Relaxed surfaces of KMoF7 (R3)

Miller indices refer to the conventional cell with roughly a = 7.3 Å, c = 8.2 Å. A slab's termination, or an adsorbate's site, needn't be the most stable one. Unless it was free, the lattice is the bulk crystal's, which may come from another functional.

A (12-32) slab (42 F, 6 K and 6 Mo atoms), relaxed in r2SCAN+rVV10 with the first 20 atoms held:
54
Lattice="6.872 0 0 -0.1978 8.6137 0 0 0 29.3155" pbc="T T F"
F 1.146 0.483 12.578
F 4.234 4.429 13.11
F 3.022 7.32 13.098
F 5.841 8.271 13.455
F 1.99 3.865 13.693
Mo 2.88 5.564 13.688
F 1.05 6.135 13.665
F 5.922 2.478 13.841
K 3.319 1.4 13.894
F 4.384 6.198 14.598
F 0.798 1.53 15.13
F 6.458 4.421 15.118
F 2.405 5.372 15.475
F 5.426 0.966 15.713
Mo 6.316 2.665 15.708
F 4.486 3.236 15.685
K 6.557 7.115 15.914
F 2.288 8.192 15.861
F 0.948 3.299 16.619
F 4.037 7.245 17.15
F 2.703 2.83 7.788
F 3.032 4.802 9.093
F 4.368 1.715 9.154
F 2.112 1.276 9.599
Mo 3.057 2.966 9.589
K 3.205 7.51 9.847
F 5.908 8.374 9.828
F 1.264 3.489 9.868
F 4.645 3.724 10.287
F 0.784 7.351 11.061
F 6.566 1.682 11.221
F 2.915 2.588 11.432
F 5.415 6.781 11.628
Mo 6.297 8.504 11.648
F 4.646 0.4 11.692
K 6.689 4.362 11.813
F 2.486 5.392 11.847
F 2.958 1.565 17.216
F 5.818 2.497 17.508
F 0.982 0.244 17.565
Mo 2.674 8.392 17.711
K 3.216 4.303 17.799
F 6.037 5.255 17.993
F 1.86 6.71 17.966
F 4.402 0.364 18.631
F 2.287 0.017 19.478
F 0.667 4.033 19.454
F 6.239 7.177 19.483
K 6.655 1.279 19.653
F 4.37 5.816 19.739
F 5.281 3.647 19.863
Mo 6.21 5.336 19.878
F 0.891 5.955 20.684
F 5.736 5.22 21.654

A (3-2-12) slab (42 F, 6 K and 6 Mo atoms), relaxed in r2SCAN+rVV10 with the first 20 atoms held:
54
Lattice="6.872 0 0 0.1978 8.6137 0 0 0 28.6969" pbc="T T F"
F 4.432 3.2 12.148
F 1.343 8.13 12.302
F 2.684 4.738 12.591
F 6.656 1.313 12.836
Mo 3.078 3.05 13.412
K 3.517 7.213 13.618
F 5.624 5.356 13.841
F 2.603 1.307 13.851
F 1.247 3.27 13.94
F 0.996 6.099 14.168
F 4.582 2.416 14.323
F 6.12 7.637 14.611
F 3.22 4.212 14.856
Mo 6.514 5.949 15.433
K 6.755 1.499 15.639
F 6.039 4.206 15.871
F 2.188 8.255 15.861
F 4.683 6.169 15.961
F 4.234 0.384 16.188
F 1.146 5.315 16.343
F 2.232 5.603 7.725
F 4.584 6.087 8.002
F 3.162 7.629 8.994
Mo 3.26 5.751 9.246
F 2.376 4.08 9.596
F 4.63 4.466 9.625
K 3.55 1.559 9.666
F 5.959 8.24 9.754
F 1.592 6.229 10.072
F 1.081 0.542 10.217
F 6.063 1.884 10.593
F 3.881 6.329 10.915
K 6.92 4.395 11.273
Mo 6.538 0.174 11.357
F 2.191 2.468 11.837
F 6.27 7.033 11.791
F 4.683 0.343 11.886
F 2.549 1.97 16.648
F 6.674 7.142 16.866
Mo 2.867 0.261 17.429
K 3.338 4.388 17.49
F 1.028 0.591 17.877
F 5.467 2.723 18.149
F 2.458 7.2 18.065
F 4.55 8.138 18.333
F 5.776 5.04 18.597
F 0.916 3.447 18.781
F 3.028 1.347 18.917
K 6.834 7.493 19.411
Mo 6.187 3.525 19.734
F 6.532 1.69 19.951
F 4.359 3.75 20.043
F 0.246 5.002 20.483
F 6.103 3.259 21.565
